Relaxed structures: Al0.9375Ga0.0625Sb/In0.25Ga0.75Sb on InAs0.625Sb0.375(001)

Each layer is strained to the substrate's lattice, and an alloy is one quasirandom cell.

Bulk In0.25Ga0.75Sb, strained in its (001) plane (12 Ga, 4 In and 16 Sb atoms), relaxed in r2SCAN+rVV10:
32
Lattice="8.8417 0 0 0 8.8417 0 0 0 12.3604" pbc="T T T"
Ga 4.471 4.438 0.746
Ga 8.785 4.444 0.741
Ga 4.489 8.822 0.749
In 8.793 8.823 0.751
Sb 2.205 4.421 2.148
Sb 2.311 0.001 2.229
Sb 6.628 4.437 2.344
Sb 6.551 8.831 2.428
In 2.222 2.233 3.884
Ga 6.611 2.231 3.899
In 2.223 6.61 3.882
Ga 6.612 6.614 3.893
Sb 4.502 2.223 5.511
Sb 8.755 2.21 5.486
Sb 4.517 6.619 5.486
Sb 8.741 6.631 5.461
Ga 4.463 4.436 6.979
Ga 8.79 4.437 6.975
Ga 4.467 8.825 6.984
Ga 8.793 8.825 6.979
Sb 2.219 4.501 8.398
Sb 2.209 8.754 8.424
Sb 6.631 0 8.547
Sb 6.614 4.422 8.521
In 2.23 2.221 10.022
Ga 6.612 2.228 10.023
Ga 2.232 6.611 10.01
Ga 6.618 6.615 10.02
Sb 8.833 6.548 11.482
Sb 4.525 2.208 11.643
Sb 8.739 2.3 11.564
Sb 4.442 6.629 11.561

A superlattice of the two layers (23 Al, 18 Ga, 7 In and 48 Sb atoms), relaxed in r2SCAN:
96
Lattice="8.8417 0 0 0 8.8417 0 0 0 36.7597" pbc="T T T"
Al 4.453 0.006 0.784
Al 8.806 0.005 0.771
Al 4.455 4.417 0.83
Al 8.806 4.417 0.778
Sb 2.206 0.006 2.259
Sb 6.633 0.003 2.333
Sb 2.197 4.416 2.277
Sb 6.644 4.419 2.352
Al 2.206 2.208 3.802
Al 6.636 2.207 3.847
Al 2.206 6.635 3.789
Al 6.636 6.636 3.843
Sb 0.01 2.209 5.342
Sb 4.412 2.211 5.335
Sb 0.014 6.634 5.333
Sb 4.408 6.633 5.326
Al 0.006 4.426 6.85
Al 4.417 4.426 6.848
Al 0.006 8.838 6.849
Al 4.417 8.838 6.847
Sb 2.21 0 8.359
Sb 2.211 4.422 8.365
Sb 6.633 4.43 8.362
Sb 6.635 8.835 8.356
Al 2.209 2.207 9.871
Al 6.636 2.208 9.872
Al 2.209 6.636 9.869
Ga 6.637 6.637 9.872
Sb 0.005 2.208 11.393
Sb 4.42 2.199 11.376
Sb 4.427 6.643 11.37
Sb 8.84 6.635 11.387
Al 0.007 4.423 12.901
Al 4.419 4.423 12.857
Al 0.006 8.84 12.911
Al 4.419 8.84 12.906
Sb 6.631 -0.001 14.415
Sb 2.238 4.426 14.402
Sb 6.611 4.422 14.372
Sb 2.215 8.837 14.444
Al 2.235 2.229 15.94
Al 6.616 2.23 15.898
Al 6.616 6.612 15.902
Al 2.234 6.613 15.952
Sb 8.824 2.3 17.38
Sb 8.821 6.542 17.39
Sb 4.449 2.212 17.466
Sb 4.453 6.629 17.476
Ga 4.473 0.004 18.98
In 8.803 0.005 18.977
Ga 4.458 4.416 18.981
Ga 8.799 4.416 18.972
Sb 2.204 4.418 20.393
Sb 2.308 0.002 20.471
Sb 6.548 0.01 20.638
Sb 6.629 4.41 20.558
In 2.22 2.232 22.121
Ga 6.61 2.228 22.133
In 2.219 6.61 22.114
Ga 6.611 6.612 22.088
Sb 4.502 2.222 23.74
Sb 8.751 2.209 23.715
Sb 4.523 6.618 23.7
Sb 8.73 6.631 23.676
Ga 4.465 4.439 25.2
Ga 8.786 4.438 25.194
Ga 4.468 8.822 25.203
Ga 8.786 8.822 25.198
Sb 2.217 4.502 26.614
Sb 2.206 8.753 26.636
Sb 6.614 4.422 26.742
Sb 6.628 -0.001 26.766
In 2.228 2.219 28.237
Ga 6.613 2.227 28.241
Ga 2.229 6.612 28.218
Ga 6.618 6.616 28.236
Sb 8.833 6.551 29.692
Sb 8.738 2.296 29.782
Sb 4.438 6.63 29.766
Sb 4.524 2.207 29.854
Ga 4.466 4.442 31.308
Ga 8.78 4.448 31.306
Ga 4.49 8.817 31.315
In 8.793 8.819 31.329
Sb 2.202 4.425 32.704
Sb 2.316 8.841 32.796
Sb 6.621 4.446 32.905
Sb 6.545 8.821 32.997
In 2.227 2.239 34.435
Ga 6.606 2.234 34.439
In 2.226 6.605 34.441
Ga 6.604 6.609 34.478
Sb 8.748 2.214 36.016
Sb 8.755 6.629 36.033
Sb 4.508 2.235 36.061
Sb 4.499 6.609 36.08
